Relaxed structures: Fm-3m NaCl(100) on P4/nmm PbClF(001)

1 cell of NaCl(100) on 1 of PbClF(001), with [01-1] along [100]; the film is strained by +4.1% and +4.1% in the plane and −1.5% along its normal. The learned potential PET-MAD placed the film on the substrate, for up to three pairs of terminations. DFT then relaxed up to 6 Å on each side of the interface, with the rest of the substrate held and the rest of the film rigid, and the same atoms of each slab alone.

The interface (13 Cl, 6 F, 7 Na and 6 Pb atoms), relaxed in r2SCAN+rVV10:
32
Lattice="4.0876 0 0 0 4.0876 0 0 0 51.84" pbc="T T F"
Cl 2.05 0.005 6.654
Pb 4.081 2.035 7.74
F 0.001 0.006 9.236
F 2.046 2.047 9.233
Pb 2.044 0.002 10.718
Cl 0 2.044 11.785
Cl 2.044 0 13.926
Pb 0 2.044 14.972
F 0 0 16.453
F 2.044 2.044 16.453
Pb 2.044 0 17.934
Cl 0 2.044 18.979
Cl 2.044 0 21.12
Pb 4.084 2.045 22.167
F 4.085 0.002 23.653
F 2.042 2.045 23.654
Pb 2.04 0.001 25.134
Cl 4.083 2.046 26.109
Cl 2.034 4.086 28.646
Na 4.079 2.04 28.774
Na 2.026 0.002 31.423
Cl 4.07 2.046 31.475
Cl 2.023 0.005 34.203
Na 4.066 2.049 34.203
Na 2.023 0.005 36.937
Cl 4.066 2.049 36.937
Cl 2.023 0.005 39.671
Na 4.066 2.049 39.671
Na 2.035 0.01 42.429
Cl 4.065 2.046 42.398
Na 4.07 2.047 45.096
Cl 2.024 0.001 45.196

The strained slab of Fm-3m NaCl(100) alone (7 Cl and 7 Na atoms), relaxed in r2SCAN+rVV10:
14
Lattice="4.0876 0 0 0 4.0876 0 0 0 30.24" pbc="T T F"
Cl 2.018 0.004 6.861
Na 4.063 2.048 6.96
Na 2.018 0.005 9.63
Cl 4.061 2.049 9.661
Cl 2.017 0.007 12.387
Na 4.061 2.051 12.387
Na 2.017 0.007 15.121
Cl 4.061 2.051 15.121
Cl 2.017 0.007 17.855
Na 4.061 2.051 17.855
Na 2.03 0.012 20.613
Cl 4.059 2.048 20.582
Na 4.064 2.05 23.28
Cl 2.019 0.003 23.38
